Relaxed structures: amorphous SiO2/HfO2 with an oxide layer of 50% B and 50% Ta

Each slab has the added oxide between SiO2 below and HfO2 above. Learned potentials melted, quenched and relaxed it. DFT then relaxed only its middle, for up to 12 steps.

A slab (B4Hf24O112Si24Ta4), relaxed in r2SCAN:
168
Lattice="10.5 0 0 0 10.5 0 0 0 29" pbc="T T F"
O 0.204 5.249 5.106
O 2.096 7.242 5.24
O 9.776 2.42 5.361
O 7.37 8.236 5.445
O 7.091 1.838 5.507
O 10 7.893 5.462
O 4.869 7.239 5.575
O 8.949 10.359 5.57
Si 0.604 6.722 5.727
Si 10.411 3.842 5.943
Si 8.625 1.405 5.993
Si 8.78 8.806 6.043
O 4.255 3.054 6.111
Si 3.409 7.758 6.084
O 3.461 9.398 6.109
Si 6.324 7.329 6.297
Si 5.748 2.313 6.394
O 1.421 3.504 6.526
O 7.015 5.874 6.486
O 5.224 0.851 6.915
O 9.135 4.276 6.856
Si 2.862 2.906 7.033
Si 3.783 0.12 7.14
O 2.651 1.291 7.102
O 6.499 3.457 7.266
Si 7.624 4.631 7.31
O 0.657 6.54 7.344
O 8.755 1.414 7.636
O 3.221 7.095 7.562
O 8.639 8.682 7.692
O 6.136 8.044 7.761
Si 1.826 6.92 8.386
O 3.176 3.6 8.491
O 3.758 9.966 8.601
Si 7.291 8.768 8.651
O 7.843 4.937 8.874
O 7.026 10.352 8.899
Si 8.132 1.019 9.142
O 1.763 8.345 9.232
O 1.382 5.758 9.442
O 7.498 2.38 9.648
Si 3.969 4.206 9.8
Si 3.005 9.25 9.834
O 3.935 5.84 9.851
O 7.628 7.943 9.945
O 5.563 3.925 9.976
Si 7.178 3.913 9.967
O 8.922 0.482 10.507
O 3.945 8.223 10.701
Si 0.769 5.952 10.915
O 9.842 6.729 10.871
O 2.658 10.366 10.959
O 3.175 3.726 11.093
Si 3.656 6.706 11.192
Si 8.461 7.513 11.248
O 7.982 4.309 11.307
O 0.315 4.517 11.574
O 2.097 6.503 11.73
O 9.005 8.799 12.012
Si 8.734 10.374 12.038
O 7.283 6.793 12.073
Si 9.297 4.3 12.239
B 3.121 10.201 12.251
O 4.658 6.264 12.387
O 4.413 0.058 12.613
O 7.239 0.033 12.752
O 1.415 2.015 12.873
O 9.351 2.841 12.867
Hf 2.499 3.617 12.927
O 9.837 0.396 13.085
Si 6.061 6.695 13.123
O 2.341 9.546 13.147
O 9.175 5.487 13.319
Si 10.447 1.822 13.495
O 5.78 8.239 13.624
O 4.147 2.913 13.716
Ta 5.759 10.103 13.869
O 1.867 4.83 14.305
O 6.485 5.707 14.312
B 2.717 9.01 14.358
B 5.039 2.607 14.631
O 5.825 1.474 14.698
O 2.092 7.909 14.773
O 0.071 2.156 15.06
Ta 8.582 5.851 15.078
O 3.786 9.619 15.066
O 8.312 7.773 15.218
O 8.532 3.969 15.524
Hf 1.813 6.207 15.7
O 5.303 3.358 15.772
O 10.266 6.102 15.767
O 3.943 5.939 15.877
O 6.241 9.784 15.864
Si 9.572 2.852 16.141
O 8.565 1.633 16.528
Ta 5.387 5.111 16.586
O 7.042 6.134 16.734
Hf 6.652 1.845 16.806
Hf 7.215 8.196 16.759
Ta 4.199 9.537 17.077
O 10.465 3.596 17.244
O 2.556 8.706 17.294
O 4.755 0.899 17.439
O 5.255 7.966 17.462
O 6.869 3.623 17.754
O 1.575 6.043 17.767
O 4.599 4.794 18.218
O 7.091 0.85 18.537
O 10.45 8.603 18.516
O 7.554 8.084 18.705
O 10.357 0.543 18.819
Hf 0.238 4.655 18.907
Hf 2.055 7.645 19.032
O 4.135 9.594 19.08
B 0.37 9.835 19.134
O 8.993 5.768 19.227
Hf 7.543 4.313 19.51
Hf 5.241 0.886 19.574
O 9.224 3.156 19.62
Hf 5.501 7.896 19.641
O 1.774 3.739 19.712
O 3.708 6.775 19.716
Hf 8.73 1.076 19.842
O 4.113 2.511 19.832
Hf 3.632 4.342 19.946
Hf 9.231 7.813 19.892
O 1.377 9.534 20.043
O 6.44 6.099 20.18
O 0.858 6.436 20.166
O 6.716 2.576 20.272
O 6.206 9.689 20.309
O 8.863 9.682 20.422
O 5.063 0.962 21.803
O 10.315 0.963 21.802
O 5.063 4.462 21.805
O 10.314 4.461 21.799
O 5.064 7.961 21.801
O 10.313 7.968 21.801
O 2.342 0.966 21.996
O 7.592 0.96 22.002
O 2.342 4.465 21.998
O 7.59 4.458 21.998
O 2.341 7.967 21.994
O 7.591 7.963 22
Hf 1.228 2.715 22.285
Hf 6.476 2.709 22.288
Hf 1.228 6.217 22.282
Hf 6.477 6.211 22.287
Hf 1.225 9.716 22.282
Hf 6.477 9.712 22.288
Hf 3.811 0.963 23.388
Hf 9.065 0.961 23.39
Hf 3.814 4.464 23.389
Hf 9.065 4.46 23.385
Hf 3.811 7.965 23.385
Hf 9.064 7.964 23.388
O 2.666 2.716 23.814
O 5.108 2.712 23.762
O 7.918 2.712 23.815
O 10.359 2.715 23.758
O 2.668 6.217 23.809
O 5.11 6.216 23.761
O 7.92 6.211 23.81
O 10.36 6.216 23.755
O 2.661 9.716 23.812
O 5.102 9.712 23.755
O 7.913 9.712 23.82
O 10.355 9.716 23.757

A slab (B4Hf24O112Si24Ta4), relaxed in r2SCAN:
168
Lattice="10.5 0 0 0 10.5 0 0 0 29" pbc="T T F"
O 7.592 0.254 5.145
O 5.003 0.852 5.135
O 8.409 8.034 5.15
O 2.281 0.068 5.421
O 10.147 10.115 5.371
O 7.334 5.437 5.522
O 4.732 4.597 5.585
O 6.743 2.852 5.691
Si 8.635 9.6 5.672
Si 6.46 1.243 5.805
Si 3.574 0.929 5.933
O 3.147 2.494 5.888
O 2.041 4.934 5.859
O 9.927 5.965 5.955
Si 8.407 6.592 5.981
Si 6.264 4.363 6.14
Si 3.355 4.049 6.273
Si 0.918 10.482 6.319
Si 0.693 5.272 6.726
O 0.814 1.424 7.042
O 8.428 9.501 7.282
O 3.861 0.274 7.409
O 6.341 0.931 7.398
O 0.218 3.897 7.391
O 7.872 6.981 7.473
O 0.94 9.397 7.523
O 5.873 8.886 7.589
O 6.105 4.55 7.772
O 3.555 4.084 7.899
O 1.153 6.205 7.954
Si 7.405 8.448 7.977
Si 5.293 10.36 8.05
Si 0.314 2.493 8.132
O 9.287 2.164 8.525
Si 4.897 4.13 8.812
Si 0.442 9.44 9.111
O 1.311 2.491 9.426
Si 1.004 6.629 9.47
O 0.048 7.934 9.526
O 7.496 8.397 9.591
O 9.683 10.387 9.58
O 5.194 10.46 9.646
O 5.362 2.848 9.671
Si 9.073 1.369 9.932
O 4.583 5.249 9.884
O 2.49 6.977 10.015
O 1.713 9.836 10.038
O 4.987 7.731 10.142
O 0.331 5.435 10.286
O 7.576 1.661 10.446
Si 3.947 6.56 10.52
Si 6.467 7.96 10.756
Si 1.077 2.322 11.034
Si 6.26 2.475 10.975
O 9.997 1.951 11.148
Si 5.146 10.346 11.27
O 6.936 6.577 11.455
Si 2.142 10.138 11.57
O 2.008 1.231 11.732
O 6.282 9.255 11.738
O 5.463 1.343 11.835
O 3.707 9.801 11.782
O 1.361 3.653 11.907
O 6.512 3.849 11.863
O 8.839 4.827 11.874
O 3.926 6.218 12.078
Ta 0.157 5.076 12.173
Si 7.324 5.218 12.259
O 0.741 6.852 12.455
O 1.19 9.383 12.661
B 3.802 6.513 13.387
Si 0.565 8.119 13.446
O 7.367 5.743 13.825
O 9.457 8.189 13.806
O 4.497 7.493 13.988
O 10.422 4.768 14.081
O 2.892 5.762 14.099
Ta 8.094 7.264 14.779
O 1.362 7.802 14.825
O 1.794 1.048 14.946
O 3.818 10.114 15.133
B 0.451 4.427 15.289
O 6.717 8.369 15.272
Si 2.178 6.484 15.367
B 2.713 0.261 15.586
Hf 4.734 8.482 15.693
O 0.228 3.178 15.816
O 1.219 5.338 15.97
O 8.798 6.805 16.349
O 3.31 7.065 16.395
Ta 0.781 1.535 16.597
O 5.068 3.368 16.608
B 6.329 3.406 16.598
O 9.9 0.233 16.673
O 7.595 3.443 16.665
O 2.391 0.19 16.94
O 4.83 8.75 17.779
O 1.901 2.362 18.003
O 7.657 8.948 18.205
O 7.527 1.389 18.336
O 9.996 1.948 18.272
O 10.038 5.185 18.278
O 4.838 5.324 18.298
O 10.05 8.715 18.324
O 2.382 5.229 18.369
O 7.551 5.366 18.421
O 4.513 1.614 18.471
Hf 3.756 3.57 18.485
Hf 8.756 3.614 18.549
Hf 8.953 6.948 18.527
O 2.369 8.628 18.505
Ta 8.959 10.471 18.467
Hf 3.569 6.92 18.602
Hf 3.64 10.307 18.64
Hf 6.185 1.643 19.813
Hf 0.989 5.221 19.817
Hf 6.19 5.321 19.834
Hf 0.932 8.721 19.839
Hf 6.417 8.749 19.798
O 10.339 0.091 19.857
Hf 0.952 1.942 19.851
O 5.167 3.495 19.952
O 10.382 6.953 20.029
O 5.128 7.15 19.95
O 5.155 10.307 20.031
O 2.364 0.121 20.183
O 7.63 3.427 20.204
O 10.31 3.548 20.158
O 7.702 7.093 20.245
O 2.449 3.437 20.253
O 2.398 6.917 20.311
O 7.739 10.418 20.305
O 1.276 1.742 21.926
O 6.525 1.746 21.937
O 1.274 5.246 21.93
O 6.521 5.248 21.942
O 1.272 8.738 21.926
O 6.519 8.741 21.939
O 3.805 1.742 22.127
O 9.052 1.744 22.131
O 3.804 5.242 22.124
O 9.05 5.243 22.131
O 3.801 8.739 22.132
O 9.048 8.739 22.135
Hf 2.69 3.491 22.408
Hf 7.938 3.492 22.423
Hf 2.687 6.99 22.411
Hf 7.934 6.991 22.425
Hf 2.691 10.49 22.409
Hf 7.94 10.491 22.42
Hf 0.03 1.74 23.514
Hf 5.275 1.74 23.52
Hf 0.024 5.24 23.516
Hf 5.269 5.241 23.524
Hf 0.028 8.738 23.515
Hf 5.273 8.739 23.524
O 1.323 3.487 23.883
O 4.126 3.493 23.94
O 6.569 3.488 23.898
O 9.382 3.494 23.945
O 1.323 6.993 23.89
O 4.126 6.987 23.943
O 6.569 6.995 23.903
O 9.381 6.988 23.947
O 1.323 10.488 23.879
O 4.128 10.492 23.943
O 6.57 10.493 23.892
O 9.383 10.491 23.943

A slab (B4Hf24O112Si24Ta4), relaxed in r2SCAN:
168
Lattice="10.5 0 0 0 10.5 0 0 0 29" pbc="T T F"
O 1.678 7.81 5.042
O 2.26 10.498 5.275
O 1.025 2.388 5.485
O 1.518 5.007 5.54
O 9.948 6.637 5.508
O 4.038 8.484 5.694
O 7.526 5.428 5.813
Si 1.042 6.544 5.824
Si 2.509 8.99 5.8
O 3.497 2.172 6.14
Si 2.102 1.363 6.15
O 5.747 3.474 6.215
O 9.637 4.157 6.233
O 5.216 6.1 6.175
O 5.687 0.768 6.3
Si 0.705 3.779 6.26
Si 9.001 5.64 6.362
Si 6.244 4.941 6.661
Si 4.938 7.596 6.703
Si 4.978 2.168 6.755
O 6.199 8.6 6.975
O 1.365 6.654 7.423
O 2.074 9.091 7.353
Si 6.011 10.142 7.441
O 1.629 1.094 7.699
O 0.963 3.523 7.862
O 8.922 6.267 7.854
O 7.383 0.137 8.109
O 4.189 7.248 8.071
O 9.574 1.588 8.158
O 6.573 4.87 8.268
Si 1.471 7.997 8.348
O 4.911 2.234 8.398
Si 0.591 2.062 8.502
O 4.709 10.22 8.467
O 10.448 8.305 8.775
Si 8.236 1.189 8.977
O 7.473 2.58 9.174
Si 9.479 7.054 9.157
Si 4.619 1.012 9.427
Si 7.011 4.044 9.598
Si 3.914 7.359 9.657
O 2.358 7.81 9.689
O 0.64 2.139 10.113
O 10.353 5.999 10.066
O 8.307 7.676 10.108
O 8.608 0.435 10.33
O 3.284 1.197 10.321
O 8.21 4.693 10.44
O 4.877 8.406 10.431
O 5.821 0.885 10.502
O 4.154 5.981 10.46
O 5.801 3.966 10.658
O 3.263 3.697 11.179
Si 9.522 5.213 11.228
Si 4.528 4.681 11.317
Si 3.2 2.155 11.65
Si 0.357 2.391 11.695
Si 8.236 7.757 11.748
Si 8.637 0.34 11.925
O 10.312 3.935 11.867
Si 5.252 8.372 12.004
Si 5.755 0.833 12.118
O 6.675 7.624 12.216
O 9.032 6.41 12.256
O 8.74 9.241 12.256
O 9.856 1.305 12.372
O 1.784 2.041 12.405
O 4.542 1.841 12.548
O 7.295 1.024 12.594
O 5.315 9.862 12.598
O 4.049 7.651 12.776
O 4.798 4.859 12.938
B 3.245 7.701 13.877
O 2.241 8.536 14.1
O 2.374 4.025 14.701
Ta 3.97 4.909 14.672
O 9.85 8.001 14.72
O 3.522 6.693 14.82
O 5.667 0.995 15.046
O 3.302 0.807 15.052
B 4.524 0.239 15.155
O 0.485 5.91 15.197
B 6.956 0.734 15.444
O 9.956 3.525 15.443
O 4.566 9.376 15.449
O 7.484 9.943 15.439
B 0.129 7.164 15.466
Hf 2.092 9.843 15.606
O 0.33 0.126 15.674
O 7.694 1.745 15.916
Ta 1.045 4.255 16.154
Hf 9.4 9.265 16.194
O 4.681 4.673 16.338
Hf 6.147 8.635 16.514
O 0.46 7.768 16.717
Hf 8.652 3.148 16.833
O 7.997 7.854 16.941
O 1.562 2.686 17.07
O 2.221 5.602 17.223
O 5.689 6.834 17.257
O 2.174 9.833 17.596
O 10.194 4.789 17.822
O 5.997 9.965 17.849
O 7.36 4.258 17.956
Ta 4.126 5.826 18.063
O 9.907 10.042 18.058
O 9.638 2.238 18.205
Hf 0.927 1.145 18.254
Hf 7.54 6.479 18.523
Hf 0.856 6.525 18.557
O 3.462 7.437 18.754
O 2.901 1.121 19.02
O 9.438 7.253 19.01
O 3.362 4.402 19.069
O 5.597 5.452 19.404
Hf 2.777 9.46 19.508
O 6.819 7.874 19.613
O 1.209 8.092 19.748
Ta 6.651 3.743 19.819
Hf 9.937 3.793 19.753
Hf 9.879 9.087 19.794
Hf 6.414 9.719 19.765
O 1.025 2.608 19.889
O 5.17 2.617 19.967
Hf 3.088 2.773 20.042
O 8.133 2.723 20.174
O 0.828 5.325 20.198
O 8.12 5.266 20.231
O 0.987 10.469 20.166
O 4.55 10.165 20.308
O 8.221 10.343 20.266
O 2.87 4.033 21.895
O 6.372 4.033 21.896
O 9.873 4.035 21.898
O 2.872 9.283 21.883
O 6.369 9.285 21.884
O 9.872 9.288 21.882
O 2.871 1.309 22.078
O 6.371 1.31 22.082
O 9.871 1.314 22.08
O 2.872 6.557 22.089
O 6.373 6.557 22.088
O 9.872 6.56 22.078
Hf 1.121 0.195 22.366
Hf 4.62 0.193 22.364
Hf 8.121 0.196 22.365
Hf 1.121 5.442 22.378
Hf 4.622 5.443 22.38
Hf 8.122 5.442 22.38
Hf 2.872 2.775 23.474
Hf 6.371 2.775 23.476
Hf 9.872 2.776 23.478
Hf 2.872 8.031 23.471
Hf 6.373 8.032 23.47
Hf 9.872 8.03 23.465
O 4.62 4.068 23.849
O 1.12 9.321 23.836
O 4.62 9.322 23.837
O 8.118 9.321 23.834
O 1.121 1.626 23.896
O 4.62 1.627 23.894
O 8.121 1.626 23.898
O 1.123 4.069 23.851
O 8.12 4.068 23.852
O 1.117 6.881 23.9
O 4.622 6.882 23.903
O 8.125 6.882 23.9

A slab (B4Hf24O112Si24Ta4), relaxed in r2SCAN:
168
Lattice="10.5 0 0 0 10.5 0 0 0 29" pbc="T T F"
O 0.426 2.668 5.012
O 3.056 2.138 5.134
O 5.72 2.302 5.077
O 8.345 2.953 5.165
O 6.562 4.777 5.643
Si 6.883 3.196 5.772
Si 4.426 1.811 5.925
Si 9.728 3.36 5.873
Si 1.737 2.535 5.968
O 10.031 4.957 5.998
O 4.343 6.039 5.967
O 3.531 8.483 6.045
O 1.696 6.511 6.146
O 4.562 0.267 6.302
Si 3.181 6.99 6.547
O 1.871 3.975 6.737
Si 5.746 5.693 6.692
Si 0.891 5.282 6.838
O 1.403 1.349 7.044
O 6.633 6.939 7.18
Si 4.098 9.515 7.168
O 4.299 2.592 7.348
O 6.863 2.815 7.367
O 9.836 2.84 7.427
O 9.449 0.381 7.902
Si 0.095 1.511 8
O 5.412 4.876 8.053
O 5.341 8.984 8.057
Si 5.512 3.273 8.167
O 3.284 7.019 8.182
O 7.892 8.933 8.229
O 2.936 9.624 8.32
O 0.522 5.616 8.376
Si 6.588 8.017 8.384
Si 8.489 10.197 9.012
Si 2.749 8.255 9.138
O 1.186 7.989 9.373
O 7.264 0.617 9.537
O 0.651 1.637 9.537
O 5.555 2.654 9.647
Si 0.485 6.559 9.66
O 6.287 7.266 9.767
O 9.452 6.947 9.997
O 9.354 9.644 10.275
Si 6.107 1.331 10.413
O 3.491 8.557 10.536
O 4.855 0.346 10.752
O 1.339 5.866 10.859
Si 1.393 1.664 10.976
Si 9.186 8.203 11.003
O 2.558 2.781 11.149
O 2.19 0.262 11.326
Si 6.606 6.996 11.332
Si 3.634 9.964 11.37
O 7.264 5.534 11.508
O 7.717 8.148 11.663
O 6.808 1.866 11.774
O 0.321 2.249 12.083
O 10.305 7.885 12.148
Si 2.024 5.921 12.32
O 5.294 7.193 12.255
O 3.281 4.892 12.364
Si 3.145 3.298 12.572
O 4.516 2.532 12.827
O 8.885 4.27 12.835
B 7.595 5.043 12.789
O 2.638 7.29 12.885
O 4.03 9.438 12.873
Si 6.111 2.554 13.05
Si 4.158 7.83 13.227
O 6.511 4.107 13.291
O 9.55 9.734 13.301
O 0.896 5.395 13.398
B 10.125 8.446 13.366
Ta 10.433 3.564 13.481
O 7.568 6.086 13.825
O 2.191 3.09 13.931
O 6.508 1.666 14.338
O 9.766 2.027 14.495
O 10.46 7.909 14.54
O 4.509 7.396 14.747
Ta 10.015 0.229 14.791
Ta 6.369 5.425 15.142
O 1.29 10.354 15.11
O 10.385 4.281 15.342
O 4.597 4.697 15.385
B 5.78 1.523 15.498
Hf 0.667 6.287 15.527
O 4.513 1.988 15.6
O 7.433 4.146 15.844
Hf 3.136 3.316 15.898
O 8.8 10.307 16.105
O 2.32 5.31 16.219
O 2.209 7.946 16.399
O 6.351 0.869 16.532
O 6.177 6.538 16.646
Hf 3.896 6.628 16.616
O 1.952 1.572 16.843
Hf 9.089 3.9 16.944
O 9.761 6.237 16.864
Ta 2.094 9.865 16.877
Si 7.822 0.643 17.153
O 8.591 2.054 17.37
O 3.22 3.05 18.032
O 0.687 9.776 17.997
O 3.533 10.091 17.993
B 2.212 2.097 18.107
O 4.515 5.228 18.229
O 4.42 7.718 18.247
O 0.048 4.292 18.332
O 7.838 4.779 18.434
O 7.627 10.195 18.39
Hf 6.11 6.423 18.828
Hf 9.621 6.195 18.919
O 8.031 7.411 19.067
O 1.517 1.873 19.236
O 0.531 7.405 19.516
O 5.79 2.662 19.687
Hf 4.207 3.932 19.746
Hf 4.275 9.175 19.789
Hf 7.483 9.154 20.023
Hf 0.61 9.262 19.982
O 9.196 2.425 20.148
Hf 0.453 3.372 20.082
Hf 7.538 3.477 20.053
O 5.836 7.841 20.212
O 2.332 4.483 20.431
O 5.917 5.1 20.43
O 5.781 10.301 20.428
O 9.418 5.02 20.548
O 2.445 9.863 20.467
O 9.333 9.946 20.503
O 0.602 3.723 22.133
O 4.104 3.723 22.13
O 7.612 3.72 22.134
O 0.601 8.974 22.123
O 4.103 8.975 22.123
O 7.607 8.97 22.125
O 0.601 1.001 22.317
O 4.106 1.001 22.319
O 7.605 0.998 22.314
O 0.6 6.248 22.325
O 4.101 6.247 22.326
O 7.604 6.247 22.326
Hf 2.349 5.133 22.616
Hf 5.852 5.135 22.617
Hf 9.352 5.13 22.62
Hf 2.351 10.386 22.603
Hf 5.853 10.384 22.607
Hf 9.353 10.38 22.603
Hf 0.601 2.466 23.713
Hf 4.104 2.47 23.712
Hf 7.605 2.463 23.712
Hf 0.6 7.722 23.709
Hf 4.1 7.723 23.71
Hf 7.603 7.72 23.712
O 2.352 1.319 24.132
O 5.857 1.319 24.135
O 9.351 1.314 24.133
O 2.354 3.76 24.087
O 5.851 3.761 24.087
O 9.353 3.757 24.095
O 2.349 6.573 24.14
O 5.852 6.575 24.139
O 9.35 6.571 24.142
O 2.349 9.014 24.076
O 5.848 9.015 24.081
O 9.352 9.012 24.081

A slab (B4Hf24O112Si24Ta4), relaxed in r2SCAN:
168
Lattice="10.5 0 0 0 10.5 0 0 0 29" pbc="T T F"
O 8.34 2.939 5.084
O 9.342 5.638 5.323
O 2.795 9.296 5.514
O 0.24 7.899 5.647
O 4.373 0.968 5.672
O 0.444 3.66 5.682
Si 9.357 4.074 5.77
O 2.63 5.498 5.788
O 7.881 7.636 6.044
O 5.598 9.187 6.094
O 5.832 3.13 6.212
Si 9.432 7.019 6.191
Si 4.148 9.952 6.219
O 2.979 3.093 6.289
Si 1.805 4.212 6.414
O 5.072 6.774 6.381
Si 1.552 8.604 6.387
Si 4.413 2.364 6.52
Si 7.42 2.819 6.492
Si 6.339 7.835 6.658
Si 3.541 6.37 6.836
O 8.438 3.956 7.168
O 2.469 7.542 7.251
O 0.802 9.751 7.25
O 7.462 1.465 7.425
O 9.897 6.681 7.731
O 3.784 10.035 7.812
O 1.189 4.68 7.87
O 4.423 2.023 8.108
O 3.766 5.393 8.111
O 6.7 7.83 8.236
Si 0.62 0.262 8.49
O 9.77 1.144 8.476
O 1.883 1.278 8.49
Si 3.447 0.871 8.673
Si 0.252 5.694 8.731
Si 8.202 1.289 8.88
O 5.886 4.181 9.344
Si 4.585 5.14 9.499
O 9.532 5.03 9.599
O 7.882 2.59 9.714
Si 6.377 7.603 9.823
O 1.082 6.51 9.853
O 0.423 9.965 9.871
O 8.259 0.011 9.974
O 5.132 6.578 10.001
O 3.634 0.545 10.223
O 7.77 7.011 10.417
Si 6.788 3.459 10.496
O 3.687 4.41 10.617
O 5.873 8.92 10.648
Si 8.643 5.693 10.797
Si 9.668 10.364 10.865
O 7.606 4.585 11.337
O 5.98 2.489 11.487
Si 0.864 6.249 11.455
O 9.971 1.273 11.641
Si 3.196 0.739 11.762
O 1.477 4.784 11.773
Si 2.864 3.945 11.931
O 9.78 6.104 11.911
O 2.796 2.304 12.012
O 9.948 9.221 11.985
O 1.484 7.56 12.168
Si 5.765 9.527 12.152
O 2.036 10.205 12.226
O 4.623 0.273 12.494
O 7.061 10.362 12.539
Si 0.955 9.026 12.634
Ta 6.458 1.665 13.208
Si 9.768 1.808 13.168
O 5.446 8.358 13.195
O 8.204 2.264 13.266
O 3.466 4.502 13.326
O 0.05 3.141 13.557
B 4.726 7.499 13.961
O 5.76 3.093 14.153
O 3.376 7.619 14.184
O 0.726 9.098 14.237
O 10.019 0.66 14.275
O 1.209 5.843 14.483
O 5.256 6.373 14.524
Hf 10.016 4.756 14.591
Ta 3.046 5.758 14.689
O 8.127 5.318 14.814
B 10.457 10.02 14.89
O 6.587 0.795 15.047
O 7.601 8.213 15.377
Hf 6.911 6.408 15.898
Hf 6.205 2.957 16.114
Hf 6.704 9.679 16.221
O 10.139 9.794 16.188
O 10.169 4.211 16.371
O 3.234 5.066 16.36
O 4.699 1.975 16.652
O 5.713 4.812 16.693
O 5.437 8.057 16.784
B 9.59 10.276 17.324
O 7.627 2.8 17.545
O 8.234 10.086 17.586
O 8.035 6.269 17.697
O 0.461 6.455 17.889
O 5.693 10.266 17.978
O 3.285 6.907 18.084
O 3.192 10.058 18.115
O 10.367 0.419 18.241
O 2.947 3.187 18.184
Ta 4.159 4.893 18.169
Hf 9.752 4.977 18.154
Ta 4.372 8.521 18.398
Hf 4.455 1.506 18.557
O 10.22 2.872 18.718
O 5.324 3.438 18.93
O 5.495 6.004 19.025
B 10.029 1.538 19.228
Hf 7.236 2.993 19.462
Hf 1.655 6.735 19.461
Hf 7.237 6.737 19.541
Hf 7.211 10.092 19.527
O 5.899 8.461 19.605
Hf 1.702 10.122 19.635
Hf 1.608 3.193 19.674
O 0.72 8.482 19.702
O 0.587 4.951 19.827
O 6.096 1.307 19.85
O 8.669 1.34 19.858
O 8.235 4.853 19.885
O 3.147 4.981 19.916
O 8.357 8.43 20.008
O 3.127 1.38 20.069
O 3.261 8.467 20.067
O 0.614 1.347 20.166
O 7.3 3.15 21.671
O 2.048 3.15 21.681
O 2.05 6.649 21.682
O 7.301 6.649 21.671
O 2.048 10.152 21.682
O 7.299 10.151 21.672
O 4.574 3.145 21.877
O 9.827 3.147 21.872
O 4.575 6.645 21.875
O 9.828 6.647 21.87
O 4.574 10.146 21.877
O 9.826 10.145 21.873
Hf 3.461 1.396 22.168
Hf 8.713 1.396 22.156
Hf 3.461 4.895 22.168
Hf 8.713 4.896 22.156
Hf 3.463 8.395 22.167
Hf 8.714 8.395 22.156
Hf 0.796 3.145 23.264
Hf 6.05 3.145 23.258
Hf 0.796 6.645 23.264
Hf 6.05 6.644 23.257
Hf 0.796 10.145 23.264
Hf 6.05 10.144 23.258
O 2.091 1.399 23.641
O 7.343 1.398 23.628
O 2.091 4.896 23.64
O 7.343 4.897 23.627
O 2.091 8.398 23.638
O 7.343 8.397 23.626
O 4.904 1.395 23.689
O 10.15 1.396 23.684
O 4.903 4.895 23.689
O 10.149 4.897 23.686
O 4.903 8.394 23.689
O 10.149 8.394 23.686
